Relaxed structures: Fdd2 Sr3As4(010) on F-43m GaAs(110)

2 cells of Sr3As4(010) on 4 of GaAs(110), with [10-1] along [1-10]; the film is strained by +3.1% and −1.6% in the plane and −0.4% along its normal. The learned potential PET-MAD placed the film on the substrate, for up to three pairs of terminations. DFT then relaxed up to 6 Å on each side of the interface, with the rest of the substrate held and the rest of the film rigid, and the same atoms of each slab alone.

The interface (88 As, 48 Ga and 30 Sr atoms), relaxed in r2SCAN+rVV10:
166
Lattice="-7.9899 0 0 -3.9949 -11.2994 0 0 0 60.48" pbc="T T F"
As -7.998 -10.071 7.732
As -4.003 -10.071 7.732
As -7.998 -4.421 7.732
As -4.003 -4.421 7.732
Ga -9.995 -8.879 8.401
Ga -6 -8.879 8.401
Ga -6 -3.229 8.401
Ga -2.005 -3.229 8.401
Ga -7.991 -11.285 9.886
Ga -3.996 -11.285 9.886
Ga -7.991 -5.635 9.886
Ga -3.996 -5.635 9.886
As -9.99 -7.053 9.986
As -5.995 -7.053 9.986
As -5.995 -1.403 9.986
As -2 -1.403 9.986
As -7.991 -9.912 11.952
As -3.996 -9.912 11.952
Ga -9.988 -8.489 11.983
Ga -5.992 -8.489 11.983
As -7.991 -4.263 11.952
As -3.996 -4.263 11.952
Ga -5.992 -2.839 11.983
Ga -1.998 -2.839 11.983
As -9.987 -7.062 13.965
As -5.992 -7.062 13.965
Ga -7.99 -5.65 13.965
Ga -3.995 -5.65 13.965
As -5.992 -1.412 13.965
As -1.998 -1.412 13.965
Ga -3.995 0 13.965
Ga 0 0 13.965
As -7.99 -9.887 15.962
As -3.995 -9.887 15.962
Ga -9.987 -8.475 15.962
Ga -5.992 -8.475 15.962
As -7.99 -4.237 15.962
As -3.995 -4.237 15.962
Ga -5.992 -2.825 15.962
Ga -1.998 -2.825 15.962
As -9.987 -7.062 17.96
As -5.992 -7.062 17.96
Ga -7.99 -5.65 17.96
Ga -3.995 -5.65 17.96
As -5.992 -1.412 17.96
As -1.998 -1.412 17.96
Ga -3.995 0 17.96
Ga 0 0 17.96
As -7.99 -9.887 19.957
As -3.995 -9.887 19.957
Ga -9.987 -8.475 19.957
Ga -5.992 -8.475 19.957
As -7.99 -4.237 19.957
As -3.995 -4.237 19.957
Ga -5.992 -2.825 19.957
Ga -1.998 -2.825 19.957
As -9.987 -7.062 21.955
As -5.992 -7.062 21.955
Ga -7.99 -5.65 21.955
Ga -3.995 -5.65 21.955
As -5.992 -1.412 21.955
As -1.998 -1.412 21.955
Ga -3.995 0 21.955
Ga 0 0 21.955
As -7.99 -9.887 23.952
As -3.995 -9.887 23.952
Ga -9.987 -8.475 23.952
Ga -5.992 -8.475 23.952
As -7.99 -4.237 23.952
As -3.995 -4.237 23.952
Ga -5.992 -2.825 23.952
Ga -1.998 -2.825 23.952
As -10.014 -7.067 25.915
Ga -8.024 -5.665 25.93
As -5.972 -1.391 25.91
Ga -0.004 0 25.946
As -6.013 -7.058 25.981
Ga -4.007 -5.643 25.965
As -1.978 -1.443 25.988
Ga -3.951 -0.001 25.957
Ga -6.007 -2.861 27.843
As -4.017 -9.807 27.933
Ga -9.925 -8.477 27.893
As -8.022 -4.209 27.913
As -7.971 -9.905 27.963
Ga -6.02 -8.41 28.049
As -3.991 -4.24 27.978
Ga -2.058 -2.759 28.09
Ga -0.221 -0.307 29.516
Ga -7.798 -5.92 29.592
As -6.197 -1.538 29.811
As -9.792 -7.189 29.912
Ga -3.757 -5.696 29.934
Ga -4.239 -0.035 29.938
As -5.818 -7.145 30.187
As -2.188 -1.471 30.221
As -9.018 -10.379 32.114
Sr -3.409 -8.152 32.228
As -3.43 -4.837 32.26
Sr -5.197 -2.373 32.433
Sr -7.301 -8.088 33.245
As -7.225 -4.81 33.309
As -5.177 -10.503 33.437
Sr -1.439 -2.537 33.358
As -9.565 -5.797 33.525
As -3.478 -0.105 33.68
As -4.693 -8.59 34.981
As -6.788 -2.964 34.975
Sr -10.408 -10.83 35.063
Sr -4.5 -5.258 35.105
Sr -6.438 -10.781 36.527
Sr -8.479 -5.175 36.47
As -2.765 -2.921 36.542
As -8.727 -8.556 36.563
Sr -3.479 -8.143 38.013
As -5.628 -5.78 37.976
Sr -5.477 -2.493 38.013
As -7.625 -0.131 37.976
As -9.238 -10.502 38.054
As -3.246 -4.853 38.054
As -5.301 -10.331 39.418
Sr -7.524 -7.952 39.443
As -7.298 -4.681 39.418
Sr -1.532 -2.302 39.443
Sr -10.523 -10.771 41
As -10.29 -7.494 41.021
Sr -4.53 -5.121 41
As -4.298 -1.844 41.021
Sr -6.474 -10.958 42.429
As -6.239 -7.67 42.391
Sr -8.472 -5.309 42.429
As -8.236 -2.02 42.391
As -8.621 -8.594 42.464
As -2.629 -2.945 42.464
Sr -3.469 -7.997 43.93
As -5.755 -5.737 43.875
Sr -5.467 -2.347 43.93
As -7.753 -0.087 43.875
Sr -7.47 -8.002 45.415
Sr -1.478 -2.352 45.415
As -9.748 -5.741 45.476
As -3.756 -0.091 45.476
Sr -10.471 -10.967 46.918
As -4.629 -8.605 46.881
Sr -4.478 -5.318 46.918
As -6.627 -2.955 46.881
As -10.237 -7.677 46.959
As -4.245 -2.028 46.959
Sr -6.554 -10.777 48.345
As -6.287 -7.495 48.304
Sr -8.551 -5.127 48.345
As -8.285 -1.845 48.304
As -9.29 -10.363 49.949
Sr -3.479 -7.977 49.889
As -3.297 -4.714 49.949
Sr -5.476 -2.327 49.889
Sr -7.426 -8.112 51.213
Sr -1.434 -2.462 51.213
As -5.337 -10.472 51.261
As -7.334 -4.822 51.261
As -9.662 -5.725 51.548
As -3.67 -0.076 51.548
Sr -10.671 -11.068 52.672
Sr -4.679 -5.418 52.672
As -4.685 -8.597 52.754
As -6.683 -2.947 52.754

The strained slab of Fdd2 Sr3As4(010) alone (40 As and 30 Sr atoms), relaxed in r2SCAN+rVV10:
70
Lattice="-7.9899 0 0 -3.9949 -11.2994 0 0 0 34.56" pbc="T T F"
As -9.318 -10.435 6.984
As -3.326 -4.786 6.985
Sr -3.289 -7.98 7.068
Sr -5.287 -2.33 7.068
As -5.205 -10.424 8.119
As -7.203 -4.774 8.12
As -9.54 -5.715 8.394
As -3.547 -0.065 8.394
Sr -7.549 -8.202 8.498
Sr -1.556 -2.552 8.498
As -4.721 -8.564 9.77
As -6.719 -2.915 9.77
Sr -10.474 -10.856 9.874
Sr -4.482 -5.207 9.875
Sr -6.443 -10.782 11.317
Sr -8.441 -5.132 11.317
As -8.752 -8.554 11.428
As -2.76 -2.904 11.427
Sr -3.483 -8.142 12.845
As -5.632 -5.78 12.808
Sr -5.481 -2.493 12.845
As -7.629 -0.13 12.808
As -9.242 -10.502 12.886
As -3.249 -4.852 12.886
As -5.304 -10.33 14.25
As -7.302 -4.681 14.25
Sr -7.528 -7.951 14.275
Sr -1.535 -2.302 14.275
Sr -10.527 -10.77 15.832
Sr -4.534 -5.12 15.832
As -10.294 -7.494 15.854
As -4.302 -1.844 15.854
As -6.243 -7.669 17.224
As -8.24 -2.019 17.224
Sr -6.478 -10.958 17.261
As -8.625 -8.594 17.296
Sr -8.475 -5.308 17.261
As -2.632 -2.944 17.296
As -5.759 -5.736 18.708
As -7.756 -0.087 18.708
Sr -3.473 -7.996 18.762
Sr -5.47 -2.346 18.762
Sr -7.474 -8.001 20.247
Sr -1.481 -2.352 20.247
As -9.752 -5.74 20.308
As -3.76 -0.091 20.308
As -4.633 -8.605 21.713
As -6.63 -2.955 21.713
Sr -10.474 -10.967 21.75
As -10.241 -7.677 21.791
Sr -4.482 -5.317 21.75
As -4.248 -2.027 21.791
As -6.291 -7.494 23.137
As -8.288 -1.845 23.137
Sr -6.557 -10.776 23.177
Sr -8.555 -5.127 23.177
Sr -3.482 -7.976 24.721
Sr -5.48 -2.327 24.721
As -9.293 -10.363 24.782
As -3.301 -4.713 24.782
Sr -7.43 -8.111 26.045
Sr -1.437 -2.462 26.045
As -5.341 -10.471 26.093
As -7.338 -4.822 26.093
As -9.666 -5.725 26.38
As -3.673 -0.075 26.38
Sr -10.675 -11.067 27.505
Sr -4.683 -5.418 27.505
As -4.689 -8.597 27.586
As -6.686 -2.947 27.586
